Relaxed structures: F-43m TiNiSn(110) on I-42d AgAlSe2(101)

3 cells of TiNiSn(110) on 2 of AgAlSe2(101), with [001] along [010]; the film is strained by +1.4% and −0.7% in the plane and −0.1% along its normal. The learned potential PET-MAD placed the film on the substrate, for up to three pairs of terminations. DFT then relaxed up to 6 Å on each side of the interface, with the rest of the substrate held and the rest of the film rigid, and the same atoms of each slab alone.

The interface (16 Ag, 16 Al, 33 Ni, 32 Se, 33 Sn and 33 Ti atoms), relaxed in r2SCAN+rVV10:
163
Lattice="5.9761 0 0 0 12.4091 0 0 0 56" pbc="T T F"
Se 1.581 0.528 6.807
Se 4.569 6.733 6.807
Se 1.657 4.367 7.631
Se 4.645 10.572 7.631
Al 2.615 2.254 7.915
Al 5.603 8.458 7.915
Al 3.016 6.144 8.467
Al 0.028 12.348 8.467
Se 4.627 1.885 9.054
Se 1.639 8.09 9.054
Ag 0.173 3.979 9.76
Ag 3.161 10.183 9.76
Se 4.255 5.691 10.486
Se 1.267 11.896 10.486
Ag 3 1.404 11.073
Ag 0.012 7.609 11.073
Se 1.494 3.408 11.977
Se 4.482 9.613 11.977
Al 2.988 5.214 12.441
Al 0 11.418 12.441
Se 4.7 0.92 13.095
Se 1.712 7.125 13.095
Al 0 2.831 13.75
Al 2.988 9.036 13.75
Se 4.482 4.637 14.214
Se 1.494 10.842 14.214
Ag 2.988 0.448 15.059
Ag 0 6.653 15.059
Se 1.276 2.359 15.714
Se 4.264 8.564 15.714
Ag 2.988 4.27 16.369
Ag 0 10.475 16.369
Se 4.482 0.082 17.214
Se 1.494 6.286 17.214
Al 0 1.887 17.678
Al 2.988 8.092 17.678
Se 4.7 3.798 18.333
Se 1.712 10.003 18.333
Al 0 5.709 18.987
Al 2.988 11.914 18.987
Se 1.494 1.311 19.451
Se 4.482 7.515 19.451
Ag 2.988 3.326 20.297
Ag 0 9.531 20.297
Se 1.276 5.237 20.951
Se 4.264 11.442 20.951
Ag 2.935 7.166 21.549
Ag 0.061 0.926 21.651
Se 4.501 2.909 22.476
Se 1.487 9.176 22.462
Al 0.046 4.7 22.92
Al 2.948 11.046 22.906
Se 4.597 6.577 23.5
Se 1.731 0.529 23.694
Al 5.774 8.567 24.032
Al 3.162 2.366 24.406
Se 4.497 10.496 24.625
Se 1.624 4.235 24.656
Ag 3.53 5.855 25.867
Ag 0.474 12.188 25.928
Se 0.59 8.071 26.24
Ag 2.436 10.036 26.194
Se 4.682 1.849 26.286
Ag 0.169 5.383 26.742
Sn 2.011 11.922 28.184
Ti 5 3.541 28.339
Sn 2.031 3.66 28.253
Ti 5.158 7.716 28.3
Ti 4.974 11.947 28.312
Ni 3.533 1.543 28.361
Ni 3.782 5.621 28.369
Sn 2.38 7.713 28.385
Ni 3.691 9.866 28.46
Ti 2.104 1.551 30.329
Ni 0.7 7.734 30.287
Ti 2.184 9.868 30.336
Ni 0.609 11.901 30.324
Sn 5.084 1.537 30.399
Ni 0.614 3.581 30.404
Ti 2.175 5.619 30.372
Sn 5.178 5.674 30.421
Sn 5.205 9.805 30.397
Sn 2.139 7.749 32.419
Ti 5.131 7.745 32.448
Ni 3.638 9.82 32.44
Sn 2.112 11.889 32.427
Ti 5.106 11.881 32.446
Ni 3.619 1.533 32.463
Sn 2.131 3.597 32.452
Ti 5.111 3.602 32.459
Ni 3.632 5.676 32.457
Ti 2.137 1.54 34.519
Sn 5.122 1.539 34.518
Ni 0.646 3.608 34.519
Ti 2.137 5.676 34.519
Sn 5.122 5.676 34.518
Ni 0.646 7.744 34.519
Ti 2.137 9.812 34.519
Sn 5.122 9.812 34.518
Ni 0.646 11.88 34.519
Ni 3.634 1.54 36.601
Sn 2.135 3.607 36.6
Ti 5.125 3.608 36.601
Ni 3.634 5.676 36.601
Sn 2.135 7.744 36.6
Ti 5.125 7.744 36.601
Ni 3.634 9.812 36.601
Sn 2.135 11.88 36.6
Ti 5.125 11.881 36.601
Ti 2.137 1.54 38.683
Sn 5.122 1.539 38.682
Ni 0.646 3.608 38.683
Ti 2.137 5.676 38.683
Sn 5.122 5.676 38.682
Ni 0.646 7.744 38.683
Ti 2.137 9.812 38.683
Sn 5.122 9.812 38.682
Ni 0.646 11.88 38.683
Ni 3.634 1.54 40.765
Sn 2.135 3.607 40.764
Ti 5.125 3.608 40.765
Ni 3.634 5.676 40.765
Sn 2.135 7.744 40.764
Ti 5.125 7.744 40.765
Ni 3.634 9.812 40.765
Sn 2.135 11.88 40.764
Ti 5.125 11.881 40.765
Ti 2.137 1.54 42.847
Sn 5.122 1.539 42.846
Ni 0.646 3.608 42.847
Ti 2.137 5.676 42.847
Sn 5.122 5.676 42.846
Ni 0.646 7.744 42.847
Ti 2.137 9.812 42.847
Sn 5.122 9.812 42.846
Ni 0.646 11.88 42.847
Ni 3.633 1.539 44.907
Sn 2.135 3.608 44.928
Ti 5.127 3.609 44.905
Ni 3.633 5.675 44.907
Sn 2.135 7.744 44.928
Ti 5.127 7.745 44.905
Ni 3.633 9.812 44.907
Sn 2.135 11.881 44.928
Ti 5.127 11.881 44.905
Ti 2.133 1.541 47.031
Sn 5.135 1.541 46.958
Ni 0.637 3.608 47.006
Ti 2.133 5.678 47.031
Sn 5.135 5.677 46.958
Ni 0.637 7.745 47.006
Ti 2.133 9.814 47.031
Sn 5.135 9.813 46.958
Ni 0.637 11.881 47.006
Ni 3.574 1.542 48.937
Ti 5.021 3.612 48.941
Ni 3.574 5.678 48.937
Ti 5.021 7.748 48.941
Ni 3.574 9.815 48.937
Ti 5.021 11.884 48.941
Sn 2.068 3.609 49.211
Sn 2.068 7.745 49.211
Sn 2.068 11.881 49.211

The strained slab of F-43m TiNiSn(110) alone (33 Ni, 33 Sn and 33 Ti atoms), relaxed in r2SCAN+rVV10:
99
Lattice="5.9761 0 0 0 12.4091 0 0 0 34.56" pbc="T T F"
Sn 2.049 3.615 6.739
Sn 2.048 7.751 6.738
Sn 2.049 11.888 6.738
Ni 3.612 1.547 7.038
Ti 5.035 3.615 7.016
Ni 3.612 5.683 7.038
Ti 5.035 7.751 7.017
Ni 3.612 9.819 7.038
Ti 5.035 11.888 7.016
Ti 2.152 1.547 8.919
Ni 0.612 3.615 8.943
Ti 2.152 5.683 8.919
Ni 0.612 7.751 8.943
Ti 2.152 9.819 8.919
Ni 0.612 11.888 8.943
Sn 5.146 1.547 9.014
Sn 5.146 5.683 9.014
Sn 5.146 9.819 9.014
Sn 2.122 3.615 11.025
Sn 2.122 7.751 11.025
Sn 2.122 11.887 11.025
Ni 3.628 1.547 11.055
Ti 5.107 3.615 11.05
Ni 3.628 5.683 11.055
Ti 5.107 7.751 11.05
Ni 3.628 9.819 11.054
Ti 5.107 11.887 11.05
Ti 2.136 1.547 13.117
Sn 5.121 1.546 13.116
Ni 0.645 3.615 13.117
Ti 2.136 5.683 13.117
Sn 5.121 5.682 13.116
Ni 0.645 7.751 13.117
Ti 2.136 9.819 13.117
Sn 5.121 9.819 13.116
Ni 0.645 11.887 13.117
Ni 3.633 1.546 15.199
Sn 2.133 3.614 15.198
Ti 5.124 3.615 15.199
Ni 3.633 5.683 15.199
Sn 2.133 7.751 15.198
Ti 5.124 7.751 15.199
Ni 3.633 9.819 15.199
Sn 2.133 11.887 15.198
Ti 5.124 11.888 15.199
Ti 2.136 1.547 17.28
Sn 5.121 1.546 17.28
Ni 0.645 3.615 17.281
Ti 2.136 5.683 17.28
Sn 5.121 5.682 17.28
Ni 0.645 7.751 17.281
Ti 2.136 9.819 17.28
Sn 5.121 9.819 17.28
Ni 0.645 11.887 17.281
Ni 3.633 1.546 19.362
Sn 2.133 3.614 19.361
Ti 5.124 3.615 19.362
Ni 3.633 5.683 19.362
Sn 2.133 7.751 19.361
Ti 5.124 7.751 19.362
Ni 3.633 9.819 19.362
Sn 2.133 11.887 19.361
Ti 5.124 11.888 19.362
Ti 2.136 1.547 21.444
Sn 5.121 1.546 21.443
Ni 0.645 3.615 21.444
Ti 2.136 5.683 21.444
Sn 5.121 5.682 21.443
Ni 0.645 7.751 21.444
Ti 2.136 9.819 21.444
Sn 5.121 9.819 21.443
Ni 0.645 11.887 21.444
Ni 3.632 1.546 23.504
Sn 2.134 3.615 23.526
Ti 5.126 3.616 23.502
Ni 3.632 5.682 23.504
Sn 2.134 7.751 23.526
Ti 5.126 7.752 23.502
Ni 3.632 9.819 23.504
Sn 2.134 11.887 23.526
Ti 5.126 11.888 23.502
Ti 2.131 1.548 25.629
Sn 5.134 1.548 25.555
Ni 0.636 3.615 25.603
Ti 2.131 5.685 25.629
Sn 5.134 5.684 25.555
Ni 0.636 7.752 25.603
Ti 2.131 9.821 25.629
Sn 5.134 9.82 25.555
Ni 0.636 11.888 25.603
Ni 3.572 1.549 27.534
Ti 5.02 3.618 27.538
Ni 3.572 5.685 27.534
Ti 5.02 7.755 27.538
Ni 3.572 9.822 27.534
Ti 5.02 11.891 27.538
Sn 2.067 3.616 27.809
Sn 2.067 7.752 27.809
Sn 2.067 11.888 27.809

The interface (16 Ag, 16 Al, 33 Ni, 32 Se, 33 Sn and 33 Ti atoms), relaxed in r2SCAN+rVV10:
163
Lattice="5.9761 0 0 0 12.4091 0 0 0 56" pbc="T T F"
Se 3.868 2.917 6.845
Se 0.88 9.122 6.845
Ag 5.735 1.438 7.441
Ag 2.747 7.642 7.441
Ag 5.642 4.197 8.218
Ag 2.654 10.402 8.218
Se 1.631 0.427 8.706
Se 4.619 6.631 8.706
Al 3.069 2.38 8.989
Al 0.081 8.584 8.989
Se 1.736 4.245 9.768
Se 4.724 10.45 9.768
Al 2.989 6.187 10.413
Al 0.001 12.392 10.413
Se 4.474 1.778 10.868
Se 1.486 7.982 10.868
Ag 0 3.775 11.714
Ag 2.988 9.979 11.714
Se 4.264 5.686 12.368
Se 1.276 11.89 12.368
Ag 2.988 1.392 13.023
Ag 0 7.597 13.023
Se 1.494 3.408 13.868
Se 4.482 9.613 13.868
Al 2.988 5.214 14.332
Al 0 11.418 14.332
Se 4.7 0.92 14.987
Se 1.712 7.125 14.987
Al 0 2.831 15.642
Al 2.988 9.036 15.642
Se 4.482 4.637 16.105
Se 1.494 10.842 16.105
Ag 2.988 0.448 16.951
Ag 0 6.653 16.951
Se 1.276 2.359 17.606
Se 4.264 8.564 17.606
Ag 2.988 4.27 18.26
Ag 0 10.475 18.26
Se 4.482 0.082 19.106
Se 1.494 6.286 19.106
Al 0 1.887 19.57
Al 2.988 8.092 19.57
Se 4.7 3.798 20.224
Se 1.712 10.003 20.224
Al 0 5.709 20.879
Al 2.988 11.914 20.879
Se 1.494 1.311 21.343
Se 4.482 7.515 21.343
Ag 5.702 9.719 21.978
Ag 2.992 3.306 22.176
Se 1.438 5.298 22.753
Se 4.198 11.649 22.928
Ag 2.97 7.376 23.589
Ag 0.394 0.746 23.693
Se 4.762 2.83 24.1
Se 1.236 9.292 24.121
Al 0.2 4.678 24.695
Al 2.789 11 24.747
Se 4.874 6.553 25.253
Se 1.796 0.457 25.92
Al 3.555 2.318 26.055
Al 0.594 8.096 26.136
Se 3.892 9.639 26.321
Se 1.974 4.282 26.375
Sn 5.162 1.991 28.218
Ti 2.29 10.146 28.237
Ni 0.858 12.363 28.205
Ti 2.17 6.13 28.33
Sn 5.189 6.143 28.309
Ti 2.119 2.058 28.353
Ni 0.702 4.073 28.391
Ni 0.842 8.182 28.368
Sn 5.429 10.301 28.363
Ni 3.713 1.992 30.334
Ti 5.229 4.042 30.343
Ni 3.763 10.265 30.272
Sn 2.263 12.315 30.308
Ti 5.259 12.401 30.293
Sn 2.237 4.072 30.408
Ni 3.704 6.133 30.388
Sn 2.276 8.205 30.413
Ti 5.237 8.179 30.377
Ti 2.222 1.984 32.418
Sn 5.21 1.99 32.423
Ni 0.734 4.056 32.445
Sn 5.224 6.125 32.435
Ni 0.738 8.212 32.438
Ti 2.237 10.283 32.428
Sn 5.217 10.289 32.404
Ni 0.757 12.339 32.397
Ti 2.225 6.132 32.454
Ni 3.731 1.997 34.502
Sn 2.232 4.065 34.501
Ti 5.222 4.065 34.502
Ni 3.731 6.133 34.502
Sn 2.232 8.201 34.501
Ti 5.222 8.202 34.502
Ni 3.731 10.27 34.502
Sn 2.232 12.337 34.501
Ti 5.222 12.338 34.502
Ti 2.234 1.997 36.584
Sn 5.22 1.996 36.583
Ni 0.743 4.065 36.584
Ti 2.234 6.133 36.584
Sn 5.22 6.133 36.583
Ni 0.743 8.201 36.584
Ti 2.234 10.27 36.584
Sn 5.22 10.269 36.583
Ni 0.743 12.338 36.584
Ni 3.731 1.997 38.666
Sn 2.232 4.065 38.665
Ti 5.222 4.065 38.666
Ni 3.731 6.133 38.666
Sn 2.232 8.201 38.665
Ti 5.222 8.202 38.666
Ni 3.731 10.27 38.666
Sn 2.232 12.337 38.665
Ti 5.222 12.338 38.666
Ti 2.234 1.997 40.748
Sn 5.22 1.996 40.747
Ni 0.743 4.065 40.748
Ti 2.234 6.133 40.748
Sn 5.22 6.133 40.747
Ni 0.743 8.201 40.748
Ti 2.234 10.27 40.748
Sn 5.22 10.269 40.747
Ni 0.743 12.338 40.748
Ni 3.731 1.997 42.83
Sn 2.232 4.065 42.829
Ti 5.222 4.065 42.83
Ni 3.731 6.133 42.83
Sn 2.232 8.201 42.829
Ti 5.222 8.202 42.83
Ni 3.731 10.27 42.83
Sn 2.232 12.337 42.829
Ti 5.222 12.338 42.83
Ti 2.236 1.998 44.888
Sn 5.22 1.997 44.911
Ni 0.742 4.064 44.889
Ti 2.236 6.134 44.888
Sn 5.22 6.133 44.911
Ni 0.742 8.201 44.889
Ti 2.236 10.27 44.888
Sn 5.22 10.27 44.911
Ni 0.742 12.337 44.889
Sn 2.244 4.066 46.941
Sn 2.244 8.203 46.941
Sn 2.244 12.339 46.941
Ni 3.723 1.997 46.988
Ti 5.218 4.067 47.014
Ni 3.723 6.134 46.988
Ti 5.218 8.203 47.014
Ni 3.723 10.27 46.988
Ti 5.218 12.339 47.014
Ti 2.13 2.001 48.924
Ni 0.682 4.067 48.919
Ti 2.13 6.137 48.924
Ni 0.682 8.204 48.919
Ti 2.13 10.273 48.924
Ni 0.682 12.34 48.919
Sn 5.153 1.998 49.194
Sn 5.153 6.134 49.194
Sn 5.153 10.27 49.194
